Relaxed structures from a DFT study of interstitial Mo in SiC (P63mc)

They can include metastable forms and reference structures, such as a clean host or a free molecule. Learned potentials proposed many of the starting structures, and made any amorphous part.

A periodic cell (C200MoSi200), relaxed in r2SCAN:
401
Lattice="15.3893 0 0 -7.6947 13.3275 0 0 0 20.1545" pbc="T T T"
Si 9.233 0.001 0
Si 12.31 0.001 0
Si -1.54 2.666 -0.001
Si 7.695 2.666 -0.001
Si 10.772 2.667 0.001
Si -0.001 5.332 0
Si 3.077 5.332 -0.001
Si 6.155 5.332 0
Si 9.234 5.331 0.001
Si 12.31 5.331 0.001
Si -4.617 7.996 -0.001
Si -1.539 7.996 0
Si 1.538 7.997 0
Si 4.616 7.997 0
Si 7.694 7.996 0
Si 0 10.662 -0.001
Si 3.077 10.662 0
Si 6.154 10.662 -0.001
C 3.077 0 1.882
C 9.234 0 1.89
C 12.31 0 1.89
C -1.539 2.666 1.89
C 1.541 2.668 1.881
C 4.614 2.668 1.881
C 7.693 2.666 1.89
C 10.772 2.667 1.893
C -0.001 5.332 1.89
C 3.077 5.332 1.888
C 6.155 5.332 1.89
C 9.234 5.331 1.893
C 12.31 5.331 1.893
C -4.617 7.998 1.89
C -1.539 7.997 1.89
C 1.538 7.997 1.89
C 4.616 7.997 1.89
C 7.694 7.997 1.89
C -3.076 10.664 1.881
C 0 10.662 1.888
C 3.077 10.662 1.89
C 6.155 10.662 1.888
C 9.23 10.664 1.881
C -1.539 13.325 1.881
C 7.694 13.325 1.881
Si 0.007 1.773 2.504
Si 3.077 1.777 2.511
Si 6.148 1.773 2.504
Si 9.234 1.776 2.52
Si 12.309 1.776 2.52
Si -1.539 4.445 2.52
Si 1.539 4.443 2.517
Si 4.616 4.443 2.517
Si 7.694 4.445 2.52
Si 10.772 4.443 2.53
Si -3.077 7.108 2.52
Si 0 7.109 2.521
Si 3.077 7.109 2.52
Si 6.155 7.109 2.521
Si 9.231 7.108 2.52
Si -4.617 9.782 2.504
Si -1.539 9.774 2.517
Si 1.538 9.774 2.52
Si 4.616 9.774 2.52
Si 7.694 9.774 2.517
Si -6.156 12.44 2.511
Si -3.079 12.44 2.511
Si -0.001 12.439 2.517
Si 3.077 12.439 2.521
Si 6.155 12.439 2.517
C 0.017 1.767 4.39
C 3.077 1.775 4.405
C 6.138 1.767 4.39
C 9.232 1.776 4.419
C 12.312 1.776 4.419
C -1.538 4.443 4.419
C 1.539 4.442 4.413
C 4.615 4.442 4.413
C 7.693 4.443 4.419
C 10.772 4.443 4.433
C -3.078 7.11 4.419
C -0.001 7.108 4.418
C 3.077 7.108 4.416
C 6.155 7.108 4.418
C 9.233 7.11 4.419
C -4.617 9.794 4.39
C -1.54 9.775 4.413
C 1.538 9.774 4.416
C 4.616 9.774 4.416
C 7.695 9.775 4.413
C -6.154 12.441 4.405
C -3.08 12.441 4.405
C -0.002 12.439 4.413
C 3.077 12.44 4.418
C 6.157 12.439 4.413
Si 3.077 0 5.031
Si -1.514 2.651 4.994
Si 1.545 2.663 5.029
Si 4.61 2.663 5.029
Si 7.668 2.651 4.994
Si 0.003 5.331 5.042
Si 3.077 5.331 5.039
Si 6.151 5.331 5.042
Si -4.617 8.027 4.994
Si -1.538 8 5.042
Si 1.539 7.997 5.041
Si 4.616 7.997 5.041
Si 7.692 8 5.042
Si -6.157 10.669 5.029
Si -3.078 10.669 5.029
Si -0.001 10.663 5.039
Si 3.077 10.662 5.041
Si 6.155 10.663 5.039
Si -7.69 13.324 5.029
Si -1.545 13.324 5.029
Si 1.536 13.325 5.042
Si 4.618 13.325 5.042
Si 10.772 2.668 5.057
Si 9.235 5.33 5.057
Si 12.309 5.331 5.057
C 3.077 0 6.921
C -1.429 2.602 6.865
C 7.584 2.602 6.865
C 1.557 2.659 6.919
C 4.597 2.659 6.919
C 0.011 5.331 6.932
C 3.077 5.331 6.928
C 6.143 5.331 6.932
C -1.534 8.008 6.932
C 1.54 7.998 6.93
C 4.615 7.998 6.93
C 7.689 8.008 6.932
C -4.617 8.124 6.865
C -6.16 10.682 6.919
C -3.075 10.682 6.919
C -0.001 10.663 6.928
C 3.077 10.661 6.93
C 6.156 10.663 6.928
C -7.68 13.315 6.919
C -1.555 13.315 6.919
C 1.532 13.318 6.932
C 4.623 13.318 6.932
C 10.772 2.632 6.957
C -3.049 5.348 6.957
C 9.203 5.348 6.957
Si 9.017 3.43 7.529
Si 12.527 3.43 7.529
Si 10.772 6.469 7.529
Si 7.668 0.849 7.561
Si 13.876 0.849 7.561
Si 1.545 0.885 7.558
Si 4.61 0.885 7.558
Si 10.772 0.867 7.577
Si 0.047 3.552 7.561
Si 3.077 3.553 7.558
Si 6.107 3.552 7.561
Si -1.52 6.231 7.577
Si 1.545 6.222 7.562
Si 4.61 6.222 7.561
Si 7.675 6.231 7.577
Si -3.056 8.928 7.561
Si 0.004 8.89 7.562
Si 3.077 8.885 7.561
Si 6.15 8.89 7.562
Si 9.211 8.928 7.561
Si 1.537 11.545 7.562
Si 4.618 11.545 7.561
Si -4.617 11.558 7.558
Si -1.541 11.552 7.558
Si 7.695 11.552 7.558
Mo 10.772 4.443 8.403
C 1.543 0.886 9.454
C 4.612 0.886 9.454
C 7.674 0.869 9.454
C 10.772 0.868 9.462
C 13.87 0.869 9.454
C 0.027 3.547 9.454
C 6.127 3.547 9.454
C 9.102 3.479 9.483
C 12.442 3.479 9.483
C 3.077 3.554 9.454
C -1.522 6.23 9.462
C 1.543 6.221 9.456
C 4.612 6.221 9.456
C 7.676 6.23 9.462
C 10.772 6.372 9.483
C -3.071 8.913 9.454
C 0.003 8.888 9.456
C 3.077 8.885 9.456
C 6.152 8.888 9.456
C 9.226 8.913 9.454
C 1.537 11.547 9.456
C 4.617 11.547 9.456
C -4.617 11.556 9.454
C -1.54 11.551 9.454
C 7.694 11.551 9.454
Si 3.077 0 10.081
Si -1.491 2.638 10.098
Si 7.646 2.638 10.098
Si 10.772 2.635 10.097
Si 1.552 2.662 10.082
Si 4.603 2.662 10.082
Si -3.052 5.347 10.097
Si 0.008 5.327 10.079
Si 3.077 5.331 10.079
Si 6.146 5.327 10.079
Si 9.207 5.347 10.097
Si -1.539 8.007 10.079
Si 1.539 7.997 10.079
Si 4.616 7.997 10.079
Si 7.694 8.007 10.079
Si -4.617 8.053 10.098
Si -6.16 10.676 10.082
Si -3.075 10.676 10.082
Si -0.001 10.663 10.079
Si 3.077 10.662 10.079
Si 6.156 10.663 10.079
Si -7.685 13.318 10.082
Si -1.549 13.318 10.082
Si 1.53 13.323 10.079
Si 4.624 13.323 10.079
C 3.077 0 11.971
C 9.229 0 11.968
C 12.314 0 11.968
C -1.519 2.654 11.983
C 1.543 2.663 11.972
C 4.612 2.663 11.972
C 7.673 2.654 11.983
C 10.772 2.667 11.971
C 0.002 5.329 11.968
C 3.077 5.33 11.968
C 6.153 5.329 11.968
C 9.234 5.331 11.971
C 12.31 5.331 11.971
C -4.617 8.021 11.983
C -1.541 8 11.968
C 1.538 7.997 11.968
C 4.616 7.997 11.968
C 7.695 8 11.968
C -6.156 10.668 11.972
C -3.079 10.668 11.972
C -0.002 10.663 11.968
C 3.077 10.663 11.968
C 6.156 10.663 11.968
C -7.69 13.326 11.972
C -1.545 13.326 11.972
Si 0.01 1.771 12.611
Si 3.077 1.776 12.603
Si 6.144 1.771 12.611
Si 9.224 1.776 12.596
Si 12.319 1.776 12.596
Si -1.534 4.436 12.596
Si 1.54 4.44 12.599
Si 4.615 4.44 12.599
Si 7.689 4.436 12.596
Si 10.772 4.443 12.589
Si -3.082 7.117 12.596
Si -0.002 7.108 12.596
Si 3.077 7.108 12.598
Si 6.156 7.108 12.596
Si 9.236 7.116 12.596
Si -4.617 9.787 12.611
Si -1.541 9.776 12.599
Si 1.538 9.774 12.598
Si 4.617 9.774 12.598
Si 7.695 9.776 12.599
Si -6.155 12.44 12.603
Si -3.08 12.44 12.603
Si -0.003 12.439 12.599
Si 3.077 12.441 12.596
Si 6.158 12.439 12.599
C 0.004 1.775 14.503
C 3.077 1.777 14.498
C 6.151 1.775 14.503
C 9.232 1.777 14.493
C 12.311 1.777 14.493
C -1.539 4.442 14.493
C 1.539 4.442 14.495
C 4.616 4.442 14.495
C 7.694 4.442 14.493
C 10.772 4.443 14.489
C -3.079 7.109 14.493
C -0.001 7.108 14.492
C 3.077 7.108 14.493
C 6.155 7.108 14.492
C 9.233 7.109 14.493
C -4.617 9.779 14.503
C -1.54 9.775 14.495
C 1.538 9.774 14.493
C 4.616 9.774 14.493
C 7.695 9.775 14.495
C -6.156 12.44 14.498
C -3.079 12.44 14.498
C -0.001 12.44 14.495
C 3.077 12.44 14.492
C 6.156 12.44 14.495
Si 0 -0.001 15.12
Si 3.077 0 15.119
Si 6.154 -0.001 15.12
Si 9.233 0.001 15.116
Si 12.311 0.001 15.116
Si -1.538 2.665 15.116
Si 1.54 2.666 15.12
Si 4.615 2.666 15.12
Si 7.693 2.665 15.116
Si 10.772 2.667 15.114
Si -3.079 5.331 15.114
Si -0.001 5.331 15.116
Si 3.077 5.332 15.116
Si 6.155 5.331 15.116
Si 9.234 5.331 15.114
Si -4.617 7.998 15.116
Si -1.54 7.997 15.116
Si 1.538 7.997 15.115
Si 4.616 7.997 15.115
Si 7.694 7.997 15.116
Si -6.157 10.664 15.12
Si -3.078 10.664 15.12
Si 0 10.662 15.116
Si 3.077 10.663 15.115
Si 6.155 10.662 15.116
C -0.001 0 17.008
C 3.077 0 17.007
C 6.156 0 17.008
C 9.233 0.001 17.006
C 12.31 0.001 17.006
C -1.54 2.666 17.006
C 1.539 2.667 17.008
C 4.616 2.667 17.008
C 7.694 2.666 17.006
C 10.772 2.666 17.005
C -3.079 5.331 17.005
C -0.001 5.332 17.006
C 3.077 5.332 17.006
C 6.155 5.332 17.006
C 9.233 5.331 17.005
C -4.617 7.996 17.006
C -1.539 7.996 17.006
C 1.538 7.997 17.005
C 4.616 7.997 17.005
C 7.694 7.996 17.006
C -6.157 10.662 17.008
C -3.077 10.662 17.008
C 0 10.662 17.006
C 3.077 10.662 17.005
C 6.154 10.662 17.006
Si 1.538 0.889 17.635
Si 4.616 0.889 17.635
Si 7.695 0.889 17.635
Si 10.772 0.89 17.636
Si 13.849 0.889 17.635
Si -0.001 3.555 17.635
Si 3.077 3.556 17.635
Si 6.156 3.555 17.635
Si 9.233 3.555 17.635
Si 12.31 3.555 17.635
Si -1.54 6.22 17.636
Si 1.538 6.22 17.635
Si 4.616 6.22 17.635
Si 7.695 6.22 17.636
Si 10.772 6.219 17.635
Si -3.078 8.885 17.635
Si 0 8.885 17.635
Si 3.077 8.885 17.635
Si 6.155 8.885 17.635
Si 9.233 8.885 17.635
Si -4.617 11.551 17.635
Si -1.538 11.55 17.635
Si 1.539 11.551 17.635
Si 4.616 11.551 17.635
Si 7.693 11.55 17.635
C 1.538 0.889 19.529
C 4.617 0.889 19.529
C 7.695 0.889 19.531
C 10.772 0.89 19.533
C 13.849 0.889 19.531
C -0.001 3.555 19.531
C 3.077 3.556 19.528
C 6.156 3.555 19.531
C 9.234 3.555 19.532
C 12.31 3.555 19.532
C -1.54 6.219 19.533
C 1.538 6.22 19.532
C 4.617 6.22 19.532
C 7.695 6.219 19.533
C 10.772 6.219 19.532
C -3.078 8.884 19.531
C 0 8.885 19.532
C 3.077 8.885 19.532
C 6.155 8.885 19.532
C 9.233 8.884 19.531
C -1.538 11.55 19.528
C 7.692 11.55 19.528
C -4.617 11.55 19.529
C 1.539 11.551 19.532
C 4.616 11.551 19.532
Si 3.077 0 20.149
Si 6.156 -0.001 20.149
Si 15.388 -0.001 20.149
Si 1.539 2.667 20.149
Si 4.615 2.667 20.149
Si -3.077 10.663 20.149
Si 9.231 10.663 20.149
